Relaxed structures from a DFT study of interstitial H near the interface of Si3N4 on the polar faces of GaN

They can include metastable forms and reference structures, such as a clean host or a free molecule. Learned potentials proposed many of the starting structures, and made any amorphous part.

A periodic cell (Ga75H22N146Si50, net moment 1 μB), relaxed in r2SCAN:
293
Lattice="11.4786 0 0 -0.4415 11.4701 0 -0.2932 -0.2245 23.9293" pbc="T T T"
H 7.229 10.256 0.016
N 10.171 1.198 0.441
N 9.167 4.353 0.713
N 1.683 0.387 0.835
N 6.982 1.931 0.784
N 3.846 2.689 0.84
N 6.127 4.952 0.783
N -0.039 6.503 0.763
N 10.532 9.579 0.827
N 4.296 11.053 0.756
N 0.763 3.524 0.861
N 3.035 5.756 0.877
N 5.252 8.049 0.901
N 2.147 8.813 0.923
N 8.292 7.323 0.952
N 7.412 10.368 1.003
Ga 8.725 2.449 1.273
Ga 9.231 10.935 1.328
Ga 0.407 1.636 1.375
Ga 5.694 3.135 1.433
Ga 4.732 6.237 1.438
Ga 10.108 7.803 1.448
Ga 0.827 10.149 1.432
Ga 6.526 0.241 1.451
Ga 3.365 0.867 1.456
Ga 2.582 4.058 1.489
Ga 10.92 4.773 1.522
Ga 7.842 5.527 1.495
Ga 1.759 6.988 1.46
Ga 3.904 9.31 1.506
Ga 6.984 8.584 1.574
N 0.351 1.711 3.348
N 8.782 2.476 3.283
N 9.21 10.913 3.305
N 6.523 0.172 3.4
N 3.468 0.924 3.404
N 5.649 3.236 3.381
N 2.564 3.976 3.425
N 10.951 4.779 3.418
N 7.867 5.524 3.407
N 4.804 6.292 3.399
N 1.683 7.056 3.417
N 10.089 7.823 3.38
N 3.902 9.344 3.423
N 0.802 10.102 3.396
N 6.99 8.589 3.474
Ga 1.677 0.428 4.009
Ga 10.083 1.212 4.003
Ga 7.004 1.968 3.979
Ga 3.896 2.707 4.041
Ga 0.802 3.47 4.037
Ga 9.189 4.231 4.028
Ga 6.092 5.006 4.04
Ga 3.02 5.776 4.022
Ga 2.115 8.842 4.047
Ga 10.518 9.631 4.011
Ga 7.447 10.406 4.018
Ga -0.068 6.565 4.061
Ga 8.331 7.313 4.053
Ga 5.218 8.063 4.072
Ga 4.337 11.135 4.065
N 6.998 1.972 5.945
N 1.684 0.446 5.975
N 10.086 1.211 5.966
N 3.898 2.728 5.989
N 0.807 3.492 5.983
N 9.201 4.258 5.969
N 6.106 5.018 5.978
N 3.018 5.786 5.976
N -0.076 6.565 5.998
N 8.328 7.33 5.985
N 5.218 8.082 6.003
N 2.124 8.863 5.991
N 10.52 9.637 5.963
N 7.445 10.401 5.967
N 4.336 11.147 6.007
Ga 6.552 0.196 6.61
Ga 3.441 0.953 6.632
Ga 0.372 1.715 6.64
Ga 8.754 2.474 6.603
Ga 5.667 3.23 6.606
Ga 2.573 4.006 6.621
Ga 10.971 4.77 6.612
Ga 7.872 5.54 6.587
Ga 4.779 6.288 6.616
Ga 1.705 7.072 6.608
Ga 10.091 7.866 6.617
Ga 6.993 8.616 6.589
Ga 3.889 9.36 6.622
Ga 0.803 10.142 6.634
Ga 9.205 10.903 6.621
N 7.87 5.565 8.521
N 1.712 7.087 8.548
N 6.988 8.628 8.531
N 6.541 0.194 8.573
N 3.441 0.968 8.588
N 0.382 1.725 8.612
N 8.75 2.494 8.555
N 5.662 3.238 8.558
N 2.574 4.015 8.579
N 10.985 4.787 8.564
N 4.783 6.29 8.561
N 10.099 7.904 8.564
N 3.89 9.358 8.562
N 0.814 10.154 8.605
N 9.205 10.911 8.579
Ga 9.196 4.298 9.133
Ga -0.062 6.602 9.137
Ga 8.324 7.356 9.126
Ga 5.23 8.084 9.146
Ga 10.079 1.227 9.201
Ga 6.987 1.978 9.198
Ga 3.897 2.749 9.222
Ga 0.826 3.511 9.248
Ga 6.12 5.019 9.167
Ga 3.009 5.801 9.2
Ga 2.129 8.861 9.217
Ga 7.438 10.397 9.191
Ga 4.314 11.143 9.174
Ga 1.702 0.45 9.29
Ga 10.539 9.683 9.278
N 8.333 7.389 11.044
N 10.059 1.255 11.141
N 9.188 4.35 11.059
N 6.134 5.001 11.12
N 3.003 5.812 11.148
N -0.067 6.647 11.059
N 5.244 8.057 11.086
N 4.273 11.107 11.117
N 6.988 1.969 11.173
N 3.902 2.767 11.185
N 0.824 3.536 11.249
N 2.146 8.845 11.174
N 7.43 10.399 11.161
N 1.725 0.454 11.291
N 10.553 9.758 11.309
Ga 10.954 4.877 11.635
Ga 6.48 0.158 11.706
Ga 8.769 2.574 11.698
Ga 7.865 5.635 11.71
Ga 4.79 6.266 11.705
Ga 10.082 7.918 11.709
Ga 6.993 8.601 11.709
Ga 3.93 9.296 11.732
Ga 3.505 0.981 11.847
Ga 5.674 3.239 11.784
Ga 1.672 7.065 11.792
Ga 0.34 1.726 11.857
Ga 2.601 4.062 11.903
Ga 9.128 11.01 11.86
Ga 0.92 10.121 11.976
H 0.164 1.545 13.395
N 6.088 -0.049 13.532
H 3.964 1.211 13.495
N 8.938 2.971 13.554
N 10.78 5.224 13.566
N 8.068 5.795 13.634
N 4.991 6.127 13.613
N 9.98 7.851 13.611
N 6.972 8.297 13.614
N 1.393 7.169 13.719
N 4.058 8.705 13.74
N 2.961 4.265 13.778
N 9.012 0.022 13.927
N 5.585 3.183 13.869
N 1.566 9.872 13.916
H -0.025 4.565 13.985
H 6.557 3.409 14.105
Si 9.14 4.593 14.07
Si 8.395 7.431 14.14
H 4.276 9.653 14.091
Si -0.232 6.863 14.21
Si 5.484 7.626 14.197
Si 4.559 4.663 14.349
H 0.392 2.685 14.405
Si 2.368 8.394 14.427
Si 5.506 1.314 14.493
H 9.312 10.996 14.471
Si 6.95 11.19 14.593
Si 8.794 1.727 14.698
N 0.522 3.408 15.122
N 7.205 1.38 15.24
Si 2.162 3.879 15.213
Si 0.877 10.683 15.177
N 1.503 0.885 15.46
N 10.662 10.683 15.647
N 9.187 4.352 15.743
N 4.644 0.471 15.906
N 10.052 1.848 15.916
N 3.379 2.766 15.851
N -0.407 6.781 15.949
N 5.685 7.642 15.938
N 8.475 7.855 15.861
N 6.619 10.184 15.912
N 4.708 4.879 16.109
N 2.784 8.148 16.129
Si 10.582 3.461 16.151
Si -0.12 0.845 16.259
Si 3.005 1.206 16.275
N 1.948 5.249 16.305
H 9.042 5.153 16.341
Si 7.051 8.6 16.437
Si 4.337 7.999 16.846
N 1.306 10.166 16.814
Si 9.836 7.597 16.872
Si 5.334 10.924 16.881
H 6.421 2.089 17.017
Si 4.548 3.365 16.984
Si 0.475 5.706 17.019
Si 3.4 5.377 17.155
Si -0.344 10.235 17.259
Si 2.574 9.377 17.462
N 4.308 9.637 17.472
N 11.089 4.199 17.585
N 5.715 2.381 17.704
N 2.553 1.409 17.918
H 6.917 6.066 17.873
N 10.394 8.912 17.923
N -0.137 0.337 17.981
N 9.507 6.463 18.104
N 3.753 6.783 18.143
N 7.141 8.785 18.146
N 6.921 0.148 18.157
N 3.497 4.043 18.203
H 1.979 0.685 18.323
N 0.73 6.709 18.405
H 8.849 2.175 18.622
Si 8.046 6.011 18.825
Si 7.435 10.378 18.869
Si 2.682 2.768 18.953
Si 5.963 1.293 19.125
Si 10.15 3.909 19.072
Si 2.188 7.204 19.092
N 2.208 8.934 19.138
N 9.716 2.227 19.155
Si 10.736 6.563 19.335
Si 10.415 0.689 19.432
N 8.441 4.443 19.371
N 9.05 10.653 19.501
Si 10.208 9.286 19.641
Si 6.6 8.137 19.712
N 5.032 -0.051 19.921
N 1.355 3.095 20.026
Si 4.375 6.255 19.974
N 3.879 2.305 20.075
N -0.445 5.048 20.056
N 5.479 4.904 20.169
N 4.987 7.894 20.236
N 2.585 6.014 20.318
N 7.623 6.901 20.253
N 6.693 9.769 20.306
N 6.459 2.48 20.35
N 10.094 7.751 20.364
N 2.192 0.329 20.479
Si 7.203 4.018 20.459
Si 1.8 10.052 20.489
N 0.081 9.866 20.561
Si 1.157 4.743 20.697
Si 3.822 0.749 20.767
Si 4.954 3.352 20.755
Si 4.855 9.773 20.777
N 11.046 0.922 21.135
Si 1.175 1.605 21.066
H -0.261 10.672 21.104
Si 8.814 7.382 21.486
N 3.197 9.844 21.591
H 0.216 8.334 21.857
Si 7.325 10.108 21.913
N 8.398 0.298 22.122
H 1.569 7.363 22.064
N 7.385 4.28 22.19
N 8.307 8.779 22.282
N 4.104 0.921 22.449
N 4.544 3.62 22.402
N 0.768 4.874 22.399
N 9.546 6.012 22.439
N 0.62 7.555 22.36
N 5.572 10.145 22.382
H 7.6 0.833 22.486
Si 9.848 1.24 22.52
N 1.708 2.308 22.55
N 10.15 3.027 22.523
H 5.519 6.087 22.574
Si 8.979 4.364 22.884
Si -0.241 6.208 22.929
Si 4.077 10.804 22.943
Si 5.809 4.691 22.978
Si 3.453 2.383 23.056
Si 0.403 3.35 23.073
H 10.182 9.321 23.735
H 4.997 7.874 23.811
H 1.813 8.554 23.832
H 7.978 7.221 23.869

A periodic cell (Ga75H22N146Si50, net moment 1 μB), relaxed in r2SCAN:
293
Lattice="11.4786 0 0 -0.4415 11.4701 0 -0.2932 -0.2245 23.9293" pbc="T T T"
H 7.284 10.293 0.021
N 10.174 1.223 0.434
N 0.045 6.63 0.535
N 9.189 4.402 0.678
N 1.699 0.425 0.829
N 6.999 1.957 0.776
N 3.846 2.703 0.833
N 0.771 3.562 0.831
N 6.138 4.969 0.765
N 3.067 5.776 0.845
N 10.55 9.631 0.788
N 4.324 11.095 0.802
N 8.311 7.352 0.924
N 5.274 8.074 0.893
N 2.17 8.855 0.853
N 7.431 10.398 1.012
Ga 8.744 2.493 1.262
Ga 9.248 10.97 1.333
Ga 0.412 1.672 1.364
Ga 5.703 3.159 1.42
Ga 10.955 4.87 1.426
Ga 4.758 6.254 1.426
Ga 1.79 7.019 1.383
Ga 10.144 7.836 1.357
Ga 0.843 10.187 1.413
Ga 6.563 0.277 1.48
Ga 3.37 0.903 1.481
Ga 2.592 4.088 1.467
Ga 7.855 5.557 1.466
Ga 3.926 9.33 1.506
Ga 7.01 8.609 1.571
N 0.364 1.738 3.335
N 8.799 2.503 3.27
N 10.974 4.828 3.341
N 10.113 7.845 3.313
N 9.228 10.936 3.304
N 6.544 0.196 3.414
N 3.48 0.946 3.416
N 5.661 3.255 3.37
N 2.578 4.001 3.404
N 7.88 5.548 3.381
N 4.82 6.313 3.386
N 1.7 7.085 3.356
N 3.917 9.363 3.415
N 0.821 10.125 3.374
N 7.008 8.611 3.468
Ga 1.685 0.451 4.008
Ga 10.098 1.238 3.998
Ga 7.022 1.997 3.981
Ga 3.907 2.735 4.039
Ga 0.809 3.506 4.005
Ga 9.217 4.265 3.991
Ga 6.11 5.027 4.027
Ga 3.03 5.803 3.998
Ga -0.047 6.598 4.023
Ga 8.36 7.333 4.026
Ga 2.127 8.859 4.032
Ga 10.536 9.644 3.99
Ga 7.468 10.424 4.024
Ga 5.236 8.08 4.067
Ga 4.352 11.155 4.068
N 7.012 1.987 5.943
N 9.221 4.274 5.94
N 10.536 9.646 5.946
N 1.694 0.458 5.972
N 10.1 1.224 5.96
N 3.908 2.743 5.985
N 0.817 3.509 5.959
N 6.12 5.032 5.966
N 3.028 5.803 5.956
N -0.06 6.581 5.967
N 8.349 7.343 5.963
N 5.232 8.095 5.997
N 2.136 8.875 5.977
N 7.46 10.413 5.97
N 4.349 11.159 6.007
Ga 6.566 0.208 6.609
Ga 3.452 0.966 6.631
Ga 0.384 1.732 6.634
Ga 8.77 2.492 6.595
Ga 5.679 3.245 6.603
Ga 2.581 4.022 6.61
Ga 10.986 4.788 6.597
Ga 7.891 5.552 6.571
Ga 4.79 6.299 6.607
Ga 1.716 7.085 6.6
Ga 10.109 7.876 6.608
Ga 7.01 8.623 6.584
Ga 3.9 9.37 6.62
Ga 0.815 10.152 6.632
Ga 9.224 10.913 6.618
N 8.763 2.498 8.548
N 7.884 5.567 8.508
N 1.721 7.091 8.542
N 7.001 8.628 8.527
N 6.551 0.196 8.57
N 3.45 0.971 8.588
N 0.394 1.73 8.609
N 5.671 3.24 8.554
N 2.581 4.02 8.569
N 10.997 4.792 8.55
N 4.792 6.292 8.553
N 10.113 7.906 8.557
N 3.896 9.359 8.56
N 0.824 10.154 8.605
N 9.22 10.912 8.578
Ga 9.209 4.302 9.132
Ga -0.051 6.603 9.142
Ga 8.339 7.356 9.125
Ga 5.239 8.085 9.144
Ga 10.091 1.229 9.202
Ga 6.998 1.98 9.194
Ga 3.902 2.755 9.222
Ga 0.836 3.516 9.248
Ga 6.133 5.021 9.159
Ga 3.017 5.803 9.201
Ga 2.138 8.861 9.227
Ga 7.45 10.398 9.189
Ga 4.323 11.144 9.178
Ga 1.712 0.449 9.295
Ga 10.551 9.681 9.287
N 8.348 7.38 11.042
N 10.069 1.245 11.145
N 9.199 4.342 11.058
N 6.145 4.992 11.11
N 3.008 5.804 11.149
N -0.057 6.637 11.064
N 5.249 8.051 11.083
N 4.28 11.097 11.12
N 6.996 1.961 11.166
N 3.903 2.763 11.185
N 0.829 3.53 11.249
N 2.149 8.835 11.187
N 7.437 10.394 11.158
N 1.732 0.439 11.298
N 10.562 9.747 11.324
Ga 6.486 0.15 11.711
Ga 8.776 2.565 11.7
Ga 10.961 4.87 11.651
Ga 7.874 5.626 11.712
Ga 4.799 6.256 11.7
Ga 10.095 7.904 11.73
Ga 7.002 8.591 11.703
Ga 3.935 9.284 11.749
Ga 5.679 3.229 11.778
Ga 1.677 7.052 11.814
Ga 3.511 0.974 11.852
Ga 0.351 1.719 11.864
Ga 2.602 4.058 11.92
Ga 9.133 11 11.867
Ga 0.931 10.107 12.009
H 0.193 1.539 13.403
N 6.091 -0.051 13.537
H 3.924 1.178 13.481
N 8.937 2.952 13.556
N 10.788 5.2 13.588
N 8.076 5.777 13.635
N 5.005 6.104 13.6
N 9.995 7.821 13.632
N 6.98 8.283 13.598
N 1.4 7.123 13.743
N 4.057 8.676 13.75
N 2.946 4.269 13.799
N 9.005 0 13.945
N 5.576 3.149 13.856
H -0.019 4.535 14
N 1.576 9.812 13.966
H 6.545 3.381 14.1
Si 9.142 4.572 14.079
Si 8.397 7.418 14.141
H 4.263 9.618 14.119
Si 5.492 7.608 14.189
Si 4.556 4.646 14.342
Si -0.222 6.834 14.257
H 0.431 2.659 14.439
Si 5.516 1.3 14.508
Si 2.384 8.331 14.475
H 9.304 10.969 14.484
Si 6.939 11.177 14.617
Si 8.799 1.713 14.71
N 0.543 3.386 15.155
Si 0.887 10.59 15.247
N 7.207 1.372 15.256
Si 2.167 3.895 15.258
N 1.507 0.798 15.503
N 9.193 4.327 15.75
N 10.66 10.635 15.669
N 3.358 2.725 15.845
N 4.625 0.429 15.898
N 10.07 1.829 15.914
N 5.69 7.641 15.906
N 8.462 7.854 15.853
N 6.58 10.171 15.933
N -0.393 6.78 16.011
N 4.703 4.828 16.08
Si 10.599 3.45 16.166
N 2.801 8.033 16.172
Si -0.122 0.799 16.263
Si 3.007 1.162 16.275
H 9.042 5.12 16.357
N 1.947 5.246 16.392
Si 7.033 8.583 16.43
Si 9.797 7.572 16.884
Si 4.374 7.92 16.898
N 1.277 10.021 16.897
Si 5.249 10.855 16.899
H 6.385 2.025 17.021
Si 4.53 3.336 16.962
Si 0.492 5.739 17.139
Si 3.444 5.39 17.189
Si -0.377 10.191 17.286
N 4.242 9.566 17.54
N 11.067 4.198 17.608
Si 2.507 9.159 17.58
N 5.683 2.345 17.699
H 6.8 6.038 17.834
N 2.576 1.337 17.928
N 10.289 8.906 17.927
N -0.15 0.309 17.994
N 9.389 6.426 18.083
N 4.062 6.691 18.1
N 7.083 8.762 18.149
N 6.828 0.112 18.173
N 3.493 3.998 18.188
H 1.954 0.631 18.295
H 8.756 2.128 18.601
N 0.596 6.736 18.578
Si 7.92 5.977 18.787
Si 2.655 2.731 18.91
Si 7.367 10.36 18.856
Si 10.058 3.875 19.042
Si 5.911 1.284 19.128
N 9.632 2.195 19.114
N 8.351 4.415 19.33
N 2.097 8.84 19.33
Si 10.358 0.68 19.406
Si 10.558 6.496 19.362
N 8.965 10.669 19.485
Si 10.075 9.28 19.618
Si 6.513 8.115 19.709
Si 4.275 6.269 19.813
Si 1.591 7.247 19.92
N 4.952 -0.096 19.964
N 1.295 3.008 19.959
N 3.815 2.308 20.091
N 10.926 4.964 20.068
N 5.426 4.902 20.159
N 7.498 6.851 20.244
N 2.566 5.857 20.268
N 9.902 7.758 20.313
N 4.896 7.941 20.271
N 6.651 9.758 20.309
N 6.389 2.465 20.357
Si 7.123 4.023 20.438
N 2.163 0.289 20.526
Si 1.637 10.054 20.516
Si 1.115 4.635 20.612
N -0.072 9.896 20.562
Si 4.893 3.376 20.746
Si 4.86 9.769 20.748
Si 3.778 0.778 20.767
N 10.99 0.922 21.118
Si 1.125 1.582 21.054
H -0.429 10.711 21.085
Si 8.7 7.355 21.47
H 0.149 8.216 21.511
N 0.722 7.374 21.56
N 3.07 9.759 21.741
Si 7.286 10.094 21.914
H 3.072 8.775 22.015
N 8.364 0.279 22.147
N 7.367 4.287 22.169
N 0.778 4.821 22.315
N 8.21 8.74 22.302
N 4.066 0.903 22.447
N 4.52 3.608 22.406
N 9.553 6.017 22.354
N 5.516 10.136 22.379
H 7.575 0.812 22.536
Si 9.816 1.246 22.515
N 1.681 2.288 22.527
N 10.13 3.024 22.51
H 5.487 6.09 22.556
Si -0.155 6.232 22.66
Si 8.975 4.384 22.839
Si 0.384 3.343 23.046
Si 5.79 4.699 22.954
Si 4.105 10.854 23.017
Si 3.424 2.387 23.052
H 10.2 9.402 23.695
H 7.961 7.273 23.843
H 5.039 7.89 23.804
H 1.873 8.628 23.763

A periodic cell (Ga75H22N146Si50, charge -1), relaxed in r2SCAN:
293
Lattice="11.4786 0 0 -0.4415 11.4701 0 -0.2932 -0.2245 23.9293" pbc="T T T"
H 7.192 10.308 0.032
N 10.158 1.207 0.456
N -0.025 6.575 0.587
N 9.152 4.367 0.703
N 6.982 1.949 0.818
N 3.826 2.711 0.847
N 0.742 3.535 0.848
N 6.108 4.971 0.767
N 2.147 8.834 0.825
N 10.526 9.605 0.791
N 4.315 11.083 0.786
N 1.68 0.411 0.859
N 3.034 5.761 0.879
N 8.281 7.334 0.941
N 5.248 8.066 0.89
N 7.408 10.39 1.018
Ga 8.732 2.47 1.253
Ga 9.224 10.952 1.311
Ga 3.372 0.891 1.441
Ga 0.393 1.655 1.366
Ga 5.678 3.161 1.406
Ga 10.922 4.834 1.434
Ga 4.732 6.249 1.411
Ga 1.746 7.004 1.351
Ga 10.109 7.813 1.363
Ga 0.826 10.162 1.385
Ga 6.527 0.26 1.47
Ga 2.56 4.067 1.465
Ga 7.823 5.538 1.463
Ga 3.901 9.33 1.473
Ga 6.983 8.602 1.554
N 0.346 1.725 3.347
N 8.786 2.487 3.28
N 1.675 7.076 3.348
N 10.089 7.833 3.325
N 9.21 10.922 3.299
N 6.525 0.184 3.419
N 3.466 0.936 3.401
N 5.643 3.25 3.373
N 2.555 3.989 3.412
N 10.951 4.81 3.355
N 7.861 5.534 3.387
N 4.801 6.306 3.385
N 3.895 9.353 3.401
N 0.803 10.107 3.363
N 6.988 8.601 3.463
Ga 1.675 0.436 3.981
Ga 10.081 1.221 3.994
Ga 7.002 1.987 3.962
Ga 3.89 2.722 4.025
Ga 0.791 3.493 4.003
Ga 9.195 4.251 3.988
Ga 6.087 5.019 4.021
Ga 3.009 5.795 3.975
Ga -0.066 6.585 4.015
Ga 8.335 7.321 4.018
Ga 2.11 8.846 4.014
Ga 10.519 9.633 3.976
Ga 7.448 10.413 4.007
Ga 5.214 8.074 4.051
Ga 4.331 11.144 4.052
N 6.999 1.981 5.935
N 9.205 4.267 5.94
N 3.013 5.797 5.944
N 10.52 9.639 5.937
N 1.681 0.449 5.959
N 10.085 1.215 5.96
N 3.894 2.735 5.978
N 0.801 3.502 5.959
N 6.105 5.026 5.964
N -0.075 6.573 5.964
N 8.333 7.336 5.96
N 5.218 8.089 5.988
N 2.123 8.866 5.966
N 7.447 10.406 5.961
N 4.335 11.151 5.997
Ga 6.552 0.202 6.597
Ga 3.439 0.959 6.619
Ga 0.373 1.723 6.623
Ga 8.755 2.484 6.588
Ga 5.664 3.237 6.593
Ga 2.57 4.017 6.599
Ga 10.972 4.78 6.592
Ga 7.874 5.545 6.566
Ga 4.774 6.293 6.597
Ga 1.704 7.077 6.59
Ga 10.095 7.87 6.599
Ga 6.995 8.618 6.576
Ga 3.886 9.364 6.608
Ga 0.802 10.143 6.616
Ga 9.209 10.903 6.611
N 8.755 2.496 8.54
N 5.662 3.236 8.545
N 10.989 4.788 8.543
N 7.875 5.563 8.502
N 4.784 6.286 8.544
N 1.714 7.084 8.53
N 10.106 7.902 8.547
N 6.994 8.626 8.519
N 3.89 9.355 8.546
N 6.544 0.194 8.559
N 3.442 0.966 8.574
N 0.385 1.727 8.594
N 2.574 4.017 8.558
N 0.813 10.145 8.586
N 9.211 10.908 8.57
Ga 9.202 4.3 9.129
Ga -0.057 6.599 9.137
Ga 8.332 7.353 9.121
Ga 5.231 8.08 9.138
Ga 10.083 1.227 9.196
Ga 6.989 1.979 9.189
Ga 3.893 2.749 9.221
Ga 0.831 3.513 9.244
Ga 6.124 5.016 9.16
Ga 3.01 5.798 9.201
Ga 2.132 8.856 9.215
Ga 7.441 10.397 9.188
Ga 4.315 11.141 9.175
Ga 1.702 0.441 9.278
Ga 10.542 9.678 9.284
N 9.201 4.347 11.05
N 8.349 7.38 11.033
N 10.063 1.249 11.133
N 6.142 4.987 11.109
N 3.006 5.804 11.145
N -0.057 6.638 11.054
N 5.25 8.048 11.07
N 4.278 11.098 11.108
N 1.712 0.432 11.25
N 6.994 1.968 11.154
N 3.894 2.761 11.174
N 0.83 3.533 11.24
N 2.15 8.833 11.164
N 7.431 10.4 11.155
N 10.553 9.745 11.31
Ga 6.476 0.163 11.713
Ga 8.776 2.572 11.7
Ga 10.963 4.873 11.659
Ga 7.873 5.627 11.718
Ga 4.798 6.256 11.708
Ga 10.096 7.9 11.736
Ga 7.003 8.59 11.7
Ga 3.935 9.286 11.743
Ga 5.666 3.221 11.78
Ga 1.676 7.056 11.813
Ga 3.482 0.964 11.867
Ga 0.352 1.716 11.851
Ga 2.605 4.057 11.939
Ga 9.13 11.007 11.873
Ga 0.934 10.107 11.994
H 3.709 1.106 13.435
H 0.212 1.535 13.388
N 6.121 0.023 13.545
N 8.956 2.967 13.546
N 10.804 5.211 13.586
N 8.089 5.782 13.629
N 5.02 6.111 13.601
N 10.008 7.824 13.632
N 6.996 8.286 13.584
N 1.409 7.142 13.731
N 4.073 8.698 13.72
N 2.954 4.295 13.811
N 9.048 0.01 13.918
N 5.585 3.143 13.869
N 1.573 9.836 13.91
H -0.007 4.545 14.013
H 6.557 3.401 14.081
Si 9.162 4.586 14.086
H 4.279 9.632 14.109
Si 8.411 7.424 14.152
Si 5.507 7.62 14.191
Si -0.204 6.845 14.279
Si 4.56 4.662 14.369
H 0.468 2.687 14.473
Si 2.395 8.356 14.461
H 9.349 10.987 14.481
Si 5.635 1.348 14.591
Si 6.987 11.186 14.606
Si 8.861 1.731 14.71
N 0.56 3.437 15.16
Si 0.885 10.639 15.188
N 7.286 1.384 15.279
Si 2.183 3.937 15.293
N 1.527 0.843 15.469
N 10.665 10.679 15.637
N 9.215 4.347 15.752
N 4.679 0.49 15.891
N 10.116 1.865 15.904
N 3.366 2.759 15.863
N 5.71 7.654 15.895
N 8.481 7.848 15.856
N 6.627 10.181 15.908
N -0.364 6.795 16.026
N 4.718 4.839 16.097
N 2.83 8.054 16.131
Si 10.629 3.49 16.192
Si -0.089 0.825 16.273
Si 3.022 1.191 16.273
H 9.046 5.135 16.365
N 1.97 5.278 16.43
Si 7.055 8.591 16.436
N 1.294 10.051 16.785
Si 9.819 7.576 16.907
Si 4.392 7.934 16.895
Si 5.308 10.884 16.899
Si 4.545 3.347 16.994
H 6.452 2.09 17.061
Si 3.467 5.401 17.234
Si 0.527 5.792 17.211
Si -0.344 10.201 17.257
Si 2.531 9.223 17.5
N 4.277 9.605 17.454
N 11.087 4.227 17.633
N 5.72 2.378 17.713
H 6.839 6.038 17.821
N 2.606 1.351 17.924
N 10.316 8.925 17.906
N -0.124 0.316 17.976
N 9.42 6.43 18.101
N 4.104 6.707 18.105
N 7.094 8.773 18.145
N 6.889 0.135 18.152
N 3.512 4.001 18.222
H 2.151 0.578 18.389
H 8.761 2.128 18.661
N 0.625 6.771 18.655
Si 7.945 5.985 18.792
Si 7.396 10.37 18.868
Si 2.689 2.72 18.963
Si 5.935 1.289 19.144
N 9.668 2.201 19.114
Si 10.068 3.888 19.067
N 2.15 8.91 19.148
N 8.353 4.419 19.346
Si 10.394 0.679 19.406
Si 10.593 6.519 19.419
N 8.998 10.68 19.477
Si 10.113 9.29 19.615
Si 6.51 8.125 19.711
N 5.045 -0.037 19.932
Si 4.266 6.312 19.85
N 1.32 3.043 19.99
N 3.812 2.248 20.143
N 10.916 4.967 20.105
Si 1.642 7.429 20.065
N 5.409 4.901 20.185
N 7.473 6.837 20.245
N 2.568 5.944 20.341
N 9.83 7.781 20.29
N 4.908 7.959 20.28
N 6.693 9.752 20.319
N 6.399 2.483 20.366
Si 7.089 4.053 20.434
N 2.151 0.261 20.525
N -0.018 9.863 20.521
Si 1.125 4.689 20.64
Si 1.767 9.93 20.558
Si 3.79 0.647 20.833
Si 4.876 3.349 20.759
Si 4.866 9.8 20.8
N 11.011 0.928 21.129
Si 1.167 1.565 21.051
H -0.349 10.671 21.057
H 1.976 8.458 21.241
Si 8.671 7.347 21.471
N 0.452 7.23 21.617
H 0.024 8.15 21.626
N 3.287 10.061 21.625
Si 7.317 10.081 21.925
N 8.406 0.269 22.135
N 7.32 4.267 22.187
N 4.481 3.658 22.415
N 0.739 4.792 22.355
N 9.453 5.972 22.4
N 8.213 8.713 22.352
N 5.621 10.188 22.429
H 7.594 0.803 22.466
N 4.129 0.977 22.501
Si 9.826 1.241 22.482
N 10.094 3.003 22.538
N 1.674 2.268 22.555
H 5.494 6.132 22.582
Si -0.276 6.152 22.692
Si 8.915 4.349 22.851
Si 5.76 4.722 22.937
Si 3.422 2.412 23.047
Si 0.369 3.311 23.048
Si 4.14 10.877 22.964
H 1.894 8.608 23.732
H 10.157 9.355 23.699
H 5.002 7.888 23.799
H 7.948 7.259 23.857
